Relaxed structures: Fm-3m LaSb(100) on P41212 Ti5Si4(001)

2 cells of LaSb(100) on 1 of Ti5Si4(001), with [010] along [100]; the film is strained by +2.1% and +2.1% in the plane and −0.3% along its normal. The learned potential PET-MAD placed the film on the substrate, for up to three pairs of terminations. DFT then relaxed up to 6 Å on each side of the interface, with the rest of the substrate held and the rest of the film rigid, and the same atoms of each slab alone.

The interface (8 La, 8 Sb, 16 Si and 20 Ti atoms), relaxed in r2SCAN+rVV10:
52
Lattice="6.6787 0 0 0 6.6787 0 0 0 38.4" pbc="T T F"
Si 1.491 5.889 7.599
Ti 6.576 0.994 7.908
Ti 3.288 4.314 7.983
Si 1.992 2.284 8.492
Si 4.603 6.37 8.579
Ti 6.668 4.422 9.116
Ti 4.501 2.222 9.387
Ti 2.328 0.037 9.944
Si 0.287 2.022 10.179
Si 4.299 4.702 10.322
Ti 2.348 3.311 10.903
Ti 5.675 0.031 10.963
Si 0.927 5.298 11.538
Si 3.656 1.354 11.697
Ti 5.639 3.318 12.063
Ti 1.143 1.149 12.464
Ti 3.322 5.646 12.847
Si 1.33 3.642 13.225
Si 5.304 0.951 13.395
Ti 0.02 5.682 13.943
Ti 3.314 2.341 14.014
Si 4.704 4.291 14.548
Si 2.016 0.285 14.723
Ti 0.028 2.312 15.111
Ti 2.185 4.467 15.519
Ti 4.377 6.654 15.919
Si 6.34 4.709 16.257
Si 2.39 1.948 16.407
Ti 4.352 3.337 16.963
Ti 1.047 6.591 17.048
Si 5.833 1.3 17.692
Si 3 5.29 17.896
Ti 0.908 3.35 17.972
Ti 5.476 5.551 18.524
Ti 3.445 1.016 18.641
Si 5.264 2.936 19.214
Sb 6.676 4.426 20.879
La 6.626 1.045 20.989
La 3.244 4.303 20.959
Sb 3.216 0.915 21.279
Sb 6.613 0.968 24.3
Sb 3.272 4.307 24.282
La 6.609 4.296 24.296
La 3.28 0.965 24.372
Sb 3.269 0.965 27.533
Sb 6.609 4.304 27.533
La 6.618 0.964 27.583
La 3.279 4.304 27.583
La 3.277 0.967 30.669
La 6.616 4.307 30.669
Sb 6.617 0.966 30.838
Sb 3.277 4.305 30.838

The strained slab of Fm-3m LaSb(100) alone (8 La and 8 Sb atoms), relaxed in r2SCAN+rVV10:
16
Lattice="6.6787 0 0 0 6.6787 0 0 0 23.04" pbc="T T F"
Sb 3.286 0.944 6.613
Sb 6.626 4.283 6.613
La 6.625 0.944 6.753
La 3.285 4.283 6.753
La 3.286 0.941 9.872
Sb 6.625 0.942 9.917
Sb 3.285 4.281 9.917
La 6.626 4.28 9.872
Sb 3.28 0.935 13.122
Sb 6.619 4.274 13.122
La 6.628 0.934 13.172
La 3.289 4.274 13.172
La 3.287 0.937 16.257
La 6.626 4.277 16.257
Sb 6.627 0.936 16.426
Sb 3.287 4.276 16.426

The interface (8 La, 8 Sb, 16 Si and 20 Ti atoms), relaxed in r2SCAN+rVV10:
52
Lattice="6.6787 0 0 0 6.6787 0 0 0 38.4" pbc="T T F"
Si 5.155 2.876 7.436
Ti 3.333 1.014 7.524
Si 1.514 5.889 7.816
Ti 6.627 1.047 8.279
Ti 3.359 4.354 8.343
Si 1.943 2.44 8.993
Si 4.739 6.331 9.062
Ti 6.653 4.37 9.335
Ti 4.477 2.185 9.852
Ti 2.342 0.051 10.292
Si 0.281 2.024 10.617
Si 4.305 4.701 10.753
Ti 2.358 3.323 11.35
Ti 5.69 0.028 11.401
Si 0.943 5.302 11.927
Si 3.647 1.339 12.12
Ti 5.646 3.322 12.485
Ti 1.143 1.143 12.874
Ti 3.322 5.646 13.264
Si 1.339 3.647 13.646
Si 5.31 0.943 13.826
Ti 3.32 2.342 14.431
Ti 0.035 5.679 14.362
Si 4.723 4.289 14.983
Si 2.019 0.281 15.145
Ti 0.043 2.321 15.496
Ti 2.212 4.465 15.919
Ti 4.401 6.653 16.356
Si 6.371 4.69 16.688
Si 2.386 1.965 16.78
Ti 4.426 3.255 17.392
Ti 1.123 6.555 17.505
Si 5.894 1.395 18.048
Si 3.045 5.175 18.308
Ti 1.013 3.362 18.414
Ti 5.456 5.641 18.858
La 5.194 2.52 21.085
Sb 1.822 2.568 21.077
La 1.911 5.886 21.182
Sb 5.232 5.894 21.466
La 1.9 2.511 24.406
Sb 5.243 2.503 24.426
Sb 1.914 5.841 24.463
La 5.249 5.841 24.55
Sb 1.91 2.495 27.695
La 5.259 2.495 27.745
La 1.919 5.834 27.745
Sb 5.25 5.835 27.695
La 1.917 2.498 30.83
La 5.257 5.837 30.83
Sb 5.257 2.496 30.999
Sb 1.918 5.836 30.999

The interface (8 La, 8 Sb, 16 Si and 20 Ti atoms), relaxed in r2SCAN+rVV10:
52
Lattice="6.6787 0 0 0 6.6787 0 0 0 38.4" pbc="T T F"
Ti 2.132 4.404 7.69
Si 6.331 4.856 8.148
Ti 4.28 6.627 8.265
Si 2.535 1.927 8.466
Ti 4.421 3.428 9.019
Ti 1.062 0.031 9.121
Si 5.739 1.372 9.737
Si 3 5.273 9.872
Ti 1.044 3.377 10.132
Ti 5.541 5.537 10.592
Ti 3.379 1.022 11.019
Si 5.352 3.057 11.37
Si 1.37 5.729 11.546
Ti 6.655 0.992 12.097
Ti 3.367 4.324 12.189
Si 1.964 2.391 12.692
Si 4.679 6.374 12.869
Ti 6.662 4.372 13.247
Ti 4.483 2.196 13.637
Ti 2.328 0.018 14.058
Si 0.317 2.006 14.391
Si 4.302 4.713 14.586
Ti 2.34 3.337 15.119
Ti 5.687 0.029 15.188
Si 0.964 5.329 15.768
Si 3.63 1.365 15.927
Ti 5.7 3.286 16.249
Ti 1.132 1.178 16.681
Ti 3.351 5.643 17.044
Si 1.399 3.721 17.476
Si 5.267 0.891 17.551
Ti 0.147 5.736 18.246
Ti 3.375 2.451 18.275
Si 4.936 4.311 18.605
Si 2.113 0.488 18.904
Ti 6.667 2.251 19.036
La 4.255 6.431 20.835
Sb 4.46 3.005 20.957
Sb 0.756 6.639 21.043
La 1.141 3.304 21.165
La 4.454 3.249 24.238
Sb 4.415 6.573 24.205
Sb 1.121 3.284 24.293
La 1.099 6.621 24.267
La 1.109 3.265 27.513
Sb 4.439 3.266 27.463
Sb 1.1 6.605 27.463
La 4.449 6.605 27.513
La 4.447 3.268 30.598
La 1.107 6.608 30.598
Sb 1.108 3.267 30.767
Sb 4.447 6.606 30.767
